Relaxed structures from a DFT study of these cases:
- an In vacancy near the interface of amorphous HfO2 on amorphous In3GaZn2O8
- an In vacancy with added H near the interface of amorphous HfO2 on amorphous In3GaZn2O8

They can include metastable forms and reference structures, such as a clean host or a free molecule. Learned potentials proposed many of the starting structures, and made any amorphous part.

A periodic cell (Ga10HHf40In29O160Zn20, charge -2), relaxed in r2SCAN:
260
Lattice="11 0 0 0 11 0 0 0 26.6804" pbc="T T T"
O 4.339 5.731 0.319
In 1.716 9.247 0.261
O 5.058 0.005 0.505
Ga 0.827 4.08 0.744
O 3.464 8.253 0.714
O 10.493 5.388 0.909
In 9.606 1.831 0.959
Zn 5.071 1.867 1.096
O 0.389 7.781 1.123
O 6.996 5.28 1.425
Zn 6.886 7.364 1.412
O 7.397 9.661 1.476
O 8.832 7.331 1.562
In 9.588 9.382 1.791
O 0.573 2.61 1.913
In 4.858 9.499 1.95
O 0.679 10.216 1.882
In 1.867 0.954 1.995
O 1.928 5.051 1.977
In 3.644 6.494 2.099
Zn 7.21 0.399 2.337
In 8.874 5.256 2.347
O 3.564 2.155 2.422
Ga 0.719 6.452 2.408
O 9.218 0.401 2.488
O 6.428 2.261 2.523
Zn 5.936 4.105 2.489
O 5.372 7.598 2.744
O 9.13 3.187 2.754
O 3.114 10.402 2.906
Zn 3.022 3.791 3.313
O 2.105 7.349 3.273
O 4.589 5.015 3.454
O 5.764 10.685 3.551
O 10.488 5.928 3.663
In 1.502 9.253 3.68
Zn 4.224 0.833 3.844
O 10.23 9.073 3.865
Zn 7.76 2.427 4.004
In 10.988 3.358 3.999
O 0.679 1.248 4.244
O 7.859 5.609 4.223
In 9.921 0.104 4.536
In 5.737 6.588 4.664
In 9.221 7.362 4.694
O 1.84 3.97 4.785
O 7.263 8.098 4.854
O 7.981 0.674 4.968
In 6.618 9.937 5.361
O 3.476 1.34 5.483
O 9.742 3.618 5.615
O 7.011 3.075 5.692
O 3.8 6.916 5.655
O 1.811 9.348 5.715
Ga 8.033 4.642 5.854
In 1.517 1.11 6.233
In 2.602 5.253 6.268
O 6.281 5.507 6.343
O 4.702 9.704 6.299
O 10.629 0.033 6.516
O 9.885 7.972 6.548
Ga 3.302 8.482 6.494
Ga 4.211 0.394 6.917
Zn 5.465 3.555 6.909
In 7.583 1.42 7.023
Zn 0.339 9.169 7.023
O 7.401 10.348 7.25
O 5.52 1.536 7.439
O 8.824 5.351 7.375
O 3.808 4.224 7.543
O 0.972 5.541 7.46
In 10.541 3.989 7.662
O 2.686 0.272 7.895
O 0.839 2.277 7.881
Ga 9.075 7.091 7.92
O 9.067 2.327 8.084
Zn 6.272 6.089 8.144
O 2.688 8.133 8.174
In 10.31 0.593 8.574
O 6.368 4.026 8.738
O 7.471 7.593 8.689
Zn 1.37 6.792 8.941
O 0.452 9.797 8.87
In 6.977 9.661 9.16
Zn 2.147 1.93 9.29
O 10.323 7.036 9.262
Zn 5.37 1.227 9.474
In 4.393 4.452 9.621
O 4.869 10.311 9.648
O 7.249 1.209 9.704
O 5.238 6.366 9.742
In 2.61 9.681 9.664
In 8.011 3.379 9.774
O 10.014 4.277 9.78
O 9.013 10.058 9.751
O 3.99 2.441 9.871
O 2.668 5.736 10.155
H 3.285 6.483 10.291
Ga 10.459 8.811 10.272
O 10.412 1.254 10.513
O 1.235 8.023 10.619
O 2.257 0.509 10.681
Ga 9.739 5.955 10.79
In 6.797 7.035 10.998
O 1.679 3.071 11.136
In 8.515 0.603 11.249
O 7.959 5.285 11.158
O 6.587 9.095 11.21
O 9.104 7.69 11.34
In 10.639 3.09 11.579
Ga 5.018 10.012 11.645
Zn 0.74 0.392 11.821
O 8.513 2.73 11.776
O 3.322 9.294 11.841
In 3.525 1.918 11.904
O 4.082 4.103 12.044
In 2.088 4.893 12.07
O 10.884 5.28 12.141
O 10.844 9.699 12.074
O 5.378 0.84 12.24
O 5.549 6.742 12.685
In 1.533 8.342 12.678
Zn 8.085 4.27 12.908
O 8.1 10.756 13.049
O 10.829 1.537 13.134
In 9.197 8.816 13.104
Ga 5.036 5.107 13.229
O 2.281 6.474 13.458
O 2.607 1.03 13.576
O 5.233 9.829 13.742
O 6.418 4.026 13.778
O 1.242 3.925 13.921
O 10.784 7.568 13.862
Zn 5.92 8.02 14.051
Hf 6.366 0.409 14.189
Zn 3.353 10.339 14.237
O 7.802 7.97 14.291
O 9.251 4.716 14.392
Hf 0.112 5.682 14.36
Zn 9.761 0.743 14.622
Hf 1.183 2.068 14.666
O 2.248 8.756 14.76
O 4.347 5.279 14.982
O 5.22 1.929 15.099
O 8.081 0.472 15.397
Hf 3.141 6.951 15.375
O 0.461 10.968 15.38
O 10.41 2.458 15.643
Zn 8.374 6.74 15.561
Hf 5.842 3.903 15.742
O 4.901 7.95 15.728
O 1.554 5.836 15.966
O 2.456 2.396 16.226
O 5.883 10.777 16.215
O 7 5.462 16.349
O 10.074 5.999 16.268
O 3.125 10.746 16.264
O 7.516 2.836 16.39
Hf 9.279 3.925 16.381
Hf 1.382 9.757 16.602
Hf 4.351 1.217 16.827
O 7.64 7.922 17.109
Hf 5.825 8.944 17.208
Hf 7.793 0.936 17.307
O 4.678 3.417 17.334
O 2.53 7.815 17.365
O 10.819 8.313 17.388
O 0.128 4.103 17.613
Hf 0.658 6.447 17.698
O 9.485 10.685 17.656
Hf 2.013 3.329 17.904
O 8.642 4.66 18.208
O 5.948 1.291 18.323
O 9.241 2.061 18.287
Hf 7.098 6.031 18.324
Hf 9.05 8.818 18.335
O 5.31 7.397 18.456
O 7.241 10.038 18.548
O 1.308 10.674 18.465
O 4.493 9.905 18.55
O 3.365 1.903 18.674
O 2.195 5.167 18.773
O 0.898 2.136 19.131
Hf 10.495 0.556 19.22
O 5.989 4.826 19.331
Hf 3.573 8.141 19.306
Hf 5.235 3.014 19.416
Hf 10.043 3.664 19.425
O 10.679 5.859 19.529
O 8.36 7.184 19.504
O 1.449 7.705 19.755
O 10.009 9.489 20.011
Hf 5.93 10.727 20.046
Hf 2.511 0.657 20.058
O 6.814 2.443 20.51
O 4.518 1.046 20.727
O 9.833 1.924 20.723
O 8.714 4.49 20.738
Hf 1.519 5.768 20.656
O 3.611 6.621 20.677
O 2.734 9.683 20.723
O 0.658 0.172 21.004
O 5.148 9.089 20.967
O 4.278 3.704 21.127
O 0.479 3.984 21.058
Hf 9.293 6.338 21.139
Hf 0.707 9.07 21.191
O 7.372 10.71 21.398
O 2.303 1.921 21.699
O 0.089 6.973 21.912
Hf 7.479 3.483 21.992
Hf 0.327 2.135 22.07
O 8.032 7.614 22.098
Hf 4.392 5.498 22.196
O 6.404 5.209 22.376
Hf 4.141 2.151 22.631
O 2.258 5.63 22.55
Hf 3.917 9.134 22.569
Hf 8.205 9.532 22.658
O 1.962 8.559 22.823
O 10.219 9.403 22.803
O 4.175 0.035 23.114
O 8.843 5.362 23.093
O 6.177 2.362 23.258
O 8.882 2.609 23.283
O 4.803 7.362 23.287
O 4.034 4.057 23.615
O 0.608 0.663 23.731
O 0.425 3.238 23.816
Hf 7.248 6.593 23.799
Hf 1.34 6.869 23.822
O 7.261 8.657 24.264
O 8.608 10.92 24.254
Hf 9.719 4.196 24.538
O 3.205 1.846 24.553
Hf 7.516 1.706 24.676
Hf 10.498 10.248 24.692
O 6.123 0.188 24.915
O 10.921 5.903 24.906
O 3.743 9.2 24.859
O 5.754 5.78 24.999
O 2.792 6.302 25.057
O 0.573 8.501 25.242
Hf 4.115 0.123 25.251
Hf 1.165 1.89 25.272
O 8.043 3.507 25.5
O 8.388 6.279 25.492
Hf 3.858 4.302 25.585
Hf 4.478 7.375 25.579
Hf 7.267 9.897 26.078
O 10.829 0.57 26.202
O 10.593 3.121 26.202
O 9.276 9.151 26.22
O 5.286 3.127 26.346
O 2.162 3.51 26.281
Zn 6.746 4.673 26.305
Hf 10.016 7.108 26.354
O 2.374 0.311 26.502
O 7.922 0.96 26.632
O 6.032 8.284 26.558

A periodic cell (Ga10HHf40In29O160Zn20, charge -2), relaxed in r2SCAN:
260
Lattice="11 0 0 0 11 0 0 0 26.6804" pbc="T T T"
O 4.344 5.729 0.313
In 1.716 9.244 0.259
O 5.045 -0.001 0.52
Ga 0.833 4.066 0.742
O 3.465 8.252 0.721
O 10.5 5.377 0.911
In 9.615 1.822 0.958
Zn 5.045 1.863 1.091
O 0.397 7.771 1.121
O 7.002 5.289 1.417
Zn 6.9 7.382 1.411
O 7.412 9.637 1.467
O 8.847 7.325 1.577
In 9.601 9.372 1.799
O 0.568 2.6 1.916
O 0.69 10.195 1.902
In 1.857 0.938 2.034
O 1.935 5.036 1.972
In 4.845 9.496 1.963
In 3.648 6.487 2.09
Zn 7.209 0.408 2.254
In 8.876 5.242 2.339
O 3.557 2.136 2.428
Zn 5.93 4.1 2.442
Ga 0.723 6.436 2.398
O 9.222 0.39 2.489
O 6.42 2.259 2.513
O 5.373 7.592 2.736
O 9.121 3.173 2.77
O 3.11 10.383 2.967
Zn 3.024 3.782 3.307
O 2.11 7.322 3.277
O 4.593 5.002 3.432
O 5.786 10.7 3.524
O 10.499 5.91 3.662
In 1.507 9.217 3.713
Zn 4.245 0.834 3.852
O 10.254 9.074 3.89
Zn 7.725 2.401 4.004
In 10.973 3.367 3.996
O 7.879 5.593 4.219
O 0.701 1.252 4.252
In 9.938 0.12 4.53
In 5.768 6.559 4.63
In 9.229 7.346 4.686
O 1.833 3.941 4.776
O 7.274 8.091 4.811
O 8.001 0.669 4.987
In 6.656 9.936 5.323
O 3.489 1.364 5.483
O 9.767 3.635 5.644
O 3.844 6.891 5.641
O 7.024 3.054 5.714
O 1.8 9.153 5.775
Ga 8.051 4.623 5.854
In 2.567 5.266 6.227
O 4.726 9.726 6.229
In 1.536 1.197 6.26
O 6.3 5.484 6.312
Ga 3.387 8.471 6.436
O 10.66 0.074 6.517
O 9.814 8.001 6.548
Ga 4.218 0.397 6.906
Zn 5.462 3.558 6.92
Zn 0.263 9.19 6.986
In 7.58 1.404 7.051
O 7.378 10.334 7.244
O 8.801 5.36 7.394
O 0.928 5.643 7.383
O 5.511 1.542 7.46
O 3.783 4.226 7.467
In 10.542 4.037 7.689
O 2.674 0.162 7.822
O 0.853 2.322 7.924
Ga 9.08 7.098 7.943
O 9.056 2.34 8.106
Zn 6.304 6.088 8.097
O 3.095 8.05 8.27
In 10.338 0.612 8.59
H 3.843 7.54 8.707
O 7.475 7.601 8.717
O 6.298 4.1 8.786
O 0.485 9.774 8.827
Zn 1.36 6.649 9.082
In 6.995 9.707 9.177
O 10.348 7.044 9.269
Zn 2.054 2.11 9.439
Zn 5.309 1.267 9.497
O 5.088 6.544 9.529
In 4.233 4.582 9.567
O 7.204 1.161 9.687
In 2.594 9.767 9.672
O 9.049 10.088 9.728
O 4.808 10.328 9.693
In 7.967 3.414 9.76
O 9.97 4.306 9.794
O 3.955 2.512 9.878
O 2.412 5.425 10.047
Ga 10.49 8.828 10.268
O 10.405 1.29 10.524
O 1.337 8.093 10.571
O 2.24 0.552 10.666
Ga 9.688 5.991 10.804
In 6.653 7.041 10.912
O 7.889 5.354 11.141
In 8.513 0.636 11.243
O 6.561 9.098 11.19
O 1.621 2.991 11.273
O 9.149 7.745 11.314
In 10.581 3.123 11.632
Ga 5.014 10.048 11.673
O 8.451 2.769 11.755
Zn 0.753 0.438 11.859
In 3.543 1.97 11.934
In 2.056 4.929 12.002
O 4.049 4.125 12.059
O 3.29 9.45 12.057
O 10.877 9.715 12.056
O 5.382 0.87 12.248
O 10.825 5.298 12.152
O 5.479 6.761 12.642
In 1.526 8.339 12.678
Zn 8.045 4.329 12.899
O 8.093 10.761 13.025
In 9.195 8.835 13.088
O 10.778 1.549 13.157
Ga 4.99 5.128 13.236
O 2.253 6.474 13.46
O 2.589 1.063 13.573
O 6.392 4.063 13.773
O 5.292 9.84 13.753
O 1.209 3.952 13.924
O 10.776 7.59 13.854
Zn 5.922 8.012 14.029
Zn 3.332 10.314 14.119
Hf 6.381 0.426 14.197
O 7.802 7.934 14.245
O 9.234 4.719 14.386
Hf 0.103 5.697 14.356
Zn 9.773 0.746 14.663
Hf 1.177 2.101 14.658
O 2.229 8.75 14.785
O 4.337 5.291 14.998
O 5.212 1.941 15.093
O 8.09 0.446 15.4
Hf 3.129 6.96 15.382
O 0.469 10.98 15.382
Zn 8.368 6.743 15.551
O 10.407 2.465 15.663
Hf 5.834 3.907 15.739
O 4.904 7.955 15.713
O 1.546 5.842 15.971
O 2.449 2.407 16.223
O 3.138 10.749 16.233
O 5.894 10.798 16.227
O 7.003 5.457 16.349
O 10.065 6.002 16.265
O 7.511 2.827 16.377
Hf 9.267 3.932 16.377
Hf 1.404 9.768 16.583
Hf 4.343 1.22 16.816
O 7.638 7.93 17.095
Hf 5.82 8.949 17.194
Hf 7.785 0.93 17.308
O 4.677 3.423 17.335
O 2.542 7.808 17.376
O 10.822 8.312 17.388
O 0.121 4.109 17.619
Hf 0.652 6.448 17.698
O 9.484 10.684 17.655
Hf 2.005 3.33 17.904
O 8.635 4.654 18.211
O 5.944 1.294 18.328
O 9.229 2.054 18.298
Hf 7.092 6.033 18.321
Hf 9.053 8.816 18.326
O 5.314 7.399 18.449
O 4.489 9.903 18.549
O 7.239 10.037 18.547
O 1.315 10.676 18.466
O 3.361 1.904 18.671
O 2.193 5.165 18.777
O 0.891 2.136 19.131
Hf 10.495 0.552 19.219
O 5.988 4.827 19.335
Hf 3.573 8.136 19.299
Hf 5.232 3.014 19.411
Hf 10.038 3.657 19.423
O 10.675 5.856 19.533
O 8.36 7.182 19.497
O 1.446 7.7 19.758
Hf 2.512 0.649 20.05
O 10.008 9.484 20.01
Hf 5.931 10.725 20.042
O 6.807 2.441 20.516
O 4.516 1.041 20.727
O 9.833 1.917 20.729
O 8.715 4.485 20.745
Hf 1.517 5.763 20.655
O 3.613 6.618 20.676
O 2.737 9.676 20.723
O 0.661 0.167 21.003
O 5.154 9.087 20.968
O 4.276 3.698 21.127
O 0.478 3.979 21.06
Hf 9.292 6.334 21.132
Hf 0.708 9.066 21.187
O 7.373 10.712 21.398
O 2.306 1.913 21.699
O 0.086 6.967 21.916
Hf 7.478 3.476 21.994
Hf 0.332 2.13 22.066
O 8.031 7.61 22.094
Hf 4.392 5.491 22.19
O 6.405 5.204 22.375
O 2.26 5.624 22.549
Hf 4.141 2.141 22.627
Hf 3.918 9.129 22.562
Hf 8.205 9.529 22.651
O 1.961 8.554 22.822
O 10.217 9.402 22.802
O 4.182 0.027 23.117
O 8.843 5.357 23.1
O 6.178 2.355 23.269
O 8.878 2.601 23.292
O 4.802 7.359 23.288
O 4.034 4.048 23.613
O 0.612 0.653 23.735
O 0.427 3.227 23.818
Hf 7.25 6.587 23.794
Hf 1.34 6.863 23.817
O 7.265 8.651 24.259
O 8.604 10.912 24.265
Hf 9.724 4.184 24.535
O 3.207 1.835 24.556
Hf 7.513 1.702 24.684
Hf 10.5 10.239 24.689
O 6.122 0.181 24.931
O 10.922 5.894 24.906
O 3.734 9.193 24.863
O 5.754 5.773 24.991
O 2.792 6.294 25.056
O 0.575 8.492 25.241
Hf 4.114 0.113 25.255
Hf 1.171 1.877 25.275
O 8.052 3.497 25.514
O 8.385 6.28 25.499
Hf 3.86 4.298 25.579
Hf 4.478 7.37 25.572
Hf 7.277 9.876 26.067
O 10.829 0.556 26.207
O 10.599 3.111 26.204
O 9.284 9.138 26.219
O 2.168 3.501 26.279
Zn 6.756 4.682 26.295
O 5.288 3.13 26.355
Hf 10.022 7.101 26.351
O 2.374 0.304 26.512
O 6.034 8.277 26.546
O 7.916 0.951 26.655

A periodic cell (Ga10HHf40In29O160Zn20), relaxed in r2SCAN:
260
Lattice="11 0 0 0 11 0 0 0 26.6804" pbc="T T T"
O 4.337 5.74 0.327
In 1.709 9.246 0.265
O 5.043 0.015 0.523
Ga 0.827 4.075 0.748
O 3.462 8.261 0.727
O 10.495 5.387 0.921
In 9.619 1.825 0.96
Zn 5.037 1.877 1.092
O 0.388 7.783 1.132
O 6.994 5.294 1.426
Zn 6.89 7.382 1.416
O 7.4 9.649 1.476
O 8.837 7.335 1.592
In 9.595 9.387 1.796
O 0.566 2.606 1.922
O 0.682 10.214 1.907
In 1.871 0.951 1.977
O 1.925 5.047 1.988
In 4.848 9.506 1.96
In 3.639 6.506 2.103
Zn 7.195 0.42 2.25
In 8.867 5.253 2.346
O 3.55 2.158 2.437
Zn 5.904 4.116 2.443
Ga 0.713 6.45 2.41
O 9.208 0.404 2.492
O 6.41 2.273 2.515
O 9.123 3.191 2.797
O 5.372 7.606 2.756
O 3.11 10.408 2.941
Zn 3.005 3.801 3.307
O 2.098 7.337 3.297
O 4.581 5.018 3.46
O 5.77 10.711 3.543
O 10.488 5.919 3.674
In 1.514 9.246 3.707
Zn 4.22 0.847 3.849
O 10.239 9.087 3.892
Zn 7.713 2.404 3.986
In 10.972 3.389 4
O 7.868 5.62 4.242
O 0.657 1.288 4.281
In 9.924 0.121 4.529
In 5.743 6.573 4.654
In 9.212 7.376 4.671
O 1.833 3.957 4.805
O 7.25 8.085 4.914
O 7.987 0.677 4.982
In 6.607 9.944 5.334
O 3.474 1.353 5.502
O 7.043 3.071 5.715
O 9.788 3.692 5.675
O 3.82 6.922 5.668
Ga 8.068 4.639 5.85
O 1.818 9.302 5.764
In 1.513 1.185 6.24
In 2.592 5.284 6.226
O 6.262 5.459 6.341
O 4.706 9.73 6.332
O 10.638 0.059 6.541
Ga 3.329 8.477 6.522
O 9.864 7.967 6.551
Ga 4.218 0.424 6.927
Zn 5.468 3.575 6.889
In 7.61 1.412 7.011
Zn 0.299 9.187 6.996
O 7.405 10.344 7.236
O 5.536 1.574 7.451
O 3.786 4.21 7.49
O 8.748 5.345 7.453
O 0.972 5.617 7.456
In 10.548 4.014 7.699
O 2.691 0.311 7.931
O 0.846 2.302 7.929
Ga 9.093 7.092 7.93
O 9.06 2.338 8.116
Zn 6.427 6.026 8.138
O 2.861 8.062 8.259
In 10.328 0.601 8.591
O 7.491 7.571 8.769
O 6.275 4.123 8.853
O 0.501 9.77 8.874
Zn 1.429 6.713 9.038
In 6.996 9.699 9.139
Zn 2.143 1.925 9.339
O 10.354 7.034 9.266
Zn 5.375 1.264 9.473
H 4.463 7.132 9.491
In 4.216 4.491 9.572
In 2.644 9.705 9.59
O 4.885 10.337 9.635
O 7.253 1.199 9.708
O 5.17 6.485 9.664
O 9.044 10.059 9.738
In 7.979 3.392 9.773
O 10.006 4.272 9.797
O 3.979 2.441 9.891
O 2.439 5.461 10.069
Ga 10.478 8.808 10.251
O 10.448 1.226 10.546
O 1.244 7.931 10.62
O 2.311 0.486 10.731
Ga 9.755 5.946 10.792
O 7.949 5.311 11.144
In 6.9 7.11 11.053
O 1.673 2.942 11.184
O 6.597 9.147 11.182
In 8.523 0.606 11.257
O 9.136 7.704 11.342
In 10.618 3.082 11.608
Ga 5.026 10.054 11.64
O 3.306 9.326 11.723
O 8.498 2.735 11.765
Zn 0.794 0.407 11.885
In 3.602 1.971 11.96
O 4.071 4.131 12.025
In 2.063 4.888 12.021
O 10.953 9.667 12.033
O 10.867 5.257 12.145
O 5.417 0.862 12.235
O 5.522 6.781 12.615
In 1.584 8.307 12.683
Zn 8.078 4.275 12.913
In 9.261 8.817 13.127
O 8.151 10.721 13.054
O 10.79 1.5 13.152
Ga 5.022 5.147 13.207
O 2.584 0.998 13.535
O 2.285 6.442 13.45
O 6.397 4.051 13.742
O 5.213 9.832 13.689
O 1.229 3.886 13.882
O 10.81 7.559 13.855
Zn 5.915 8.023 14.039
Hf 6.366 0.404 14.215
O 7.803 7.876 14.177
Zn 3.367 10.359 14.307
O 9.269 4.678 14.379
Hf 0.121 5.661 14.362
Zn 9.753 0.712 14.662
Hf 1.19 2.038 14.68
O 2.283 8.753 14.712
O 4.359 5.298 14.966
O 5.212 1.923 15.065
O 8.07 0.424 15.411
Hf 3.14 6.95 15.382
O 0.467 10.95 15.367
O 10.401 2.438 15.625
Zn 8.37 6.752 15.556
Hf 5.845 3.905 15.721
O 4.906 7.957 15.702
O 1.554 5.814 15.955
O 2.453 2.406 16.21
O 10.069 5.997 16.246
O 5.842 10.764 16.177
O 7.021 5.444 16.33
O 3.102 10.76 16.268
O 7.513 2.814 16.352
Hf 9.261 3.929 16.387
Hf 1.372 9.742 16.64
Hf 4.352 1.227 16.83
O 7.641 7.93 17.072
Hf 5.815 8.94 17.206
Hf 7.796 0.94 17.325
O 4.692 3.401 17.306
O 2.507 7.831 17.324
O 10.809 8.312 17.379
O 0.115 4.089 17.589
Hf 0.657 6.448 17.693
O 9.484 10.69 17.657
Hf 2.001 3.331 17.903
O 8.635 4.66 18.199
O 5.947 1.285 18.31
O 9.237 2.071 18.27
Hf 7.091 6.032 18.315
Hf 9.041 8.819 18.334
O 5.304 7.392 18.435
O 4.487 9.907 18.528
O 7.23 10.037 18.527
O 1.298 10.675 18.459
O 3.362 1.905 18.662
O 2.185 5.165 18.756
O 0.894 2.137 19.124
Hf 10.488 0.56 19.229
O 5.982 4.824 19.309
Hf 3.589 8.147 19.347
Hf 5.237 3.014 19.421
Hf 10.041 3.671 19.428
O 10.677 5.86 19.51
O 8.349 7.185 19.489
O 1.464 7.708 19.741
O 10.007 9.488 20.003
Hf 5.908 10.711 20.039
Hf 2.505 0.671 20.067
O 6.816 2.443 20.501
O 4.512 1.04 20.719
O 9.824 1.933 20.714
O 8.704 4.497 20.727
Hf 1.519 5.771 20.656
O 3.613 6.598 20.669
O 2.719 9.697 20.724
O 5.101 9.056 20.923
O 0.646 0.178 21.001
O 0.474 3.987 21.049
O 4.286 3.698 21.13
Hf 9.287 6.343 21.137
Hf 0.702 9.072 21.191
O 7.341 10.678 21.393
O 2.299 1.924 21.704
O 0.091 6.975 21.893
Hf 7.482 3.478 21.993
Hf 0.318 2.138 22.077
O 8.027 7.613 22.093
Hf 4.392 5.492 22.209
O 6.405 5.202 22.379
O 2.255 5.629 22.549
Hf 4.143 2.147 22.639
Hf 3.907 9.132 22.578
Hf 8.204 9.527 22.662
O 1.959 8.558 22.821
O 10.219 9.403 22.799
O 4.188 0.031 23.113
O 8.848 5.361 23.087
O 6.182 2.354 23.257
O 8.887 2.606 23.282
O 4.8 7.366 23.281
O 4.031 4.049 23.621
O 0.603 0.665 23.729
O 0.428 3.242 23.818
Hf 7.251 6.586 23.799
Hf 1.34 6.865 23.827
O 7.268 8.648 24.265
O 8.607 10.915 24.262
Hf 9.718 4.197 24.54
O 3.204 1.835 24.556
Hf 7.516 1.702 24.681
Hf 10.502 10.245 24.692
O 6.124 0.185 24.931
O 10.922 5.902 24.912
O 3.734 9.198 24.86
O 5.749 5.785 24.997
O 2.793 6.3 25.058
O 0.575 8.498 25.244
Hf 4.116 0.118 25.258
Hf 1.167 1.891 25.27
O 8.041 3.503 25.5
O 8.39 6.268 25.498
Hf 3.854 4.31 25.592
Hf 4.477 7.378 25.584
Hf 7.277 9.883 26.073
O 10.834 0.565 26.205
O 10.593 3.121 26.206
O 9.282 9.144 26.225
O 2.166 3.503 26.29
Zn 6.755 4.684 26.301
O 5.283 3.145 26.362
Hf 10.018 7.105 26.358
O 2.373 0.308 26.512
O 6.031 8.287 26.556
O 7.92 0.958 26.653
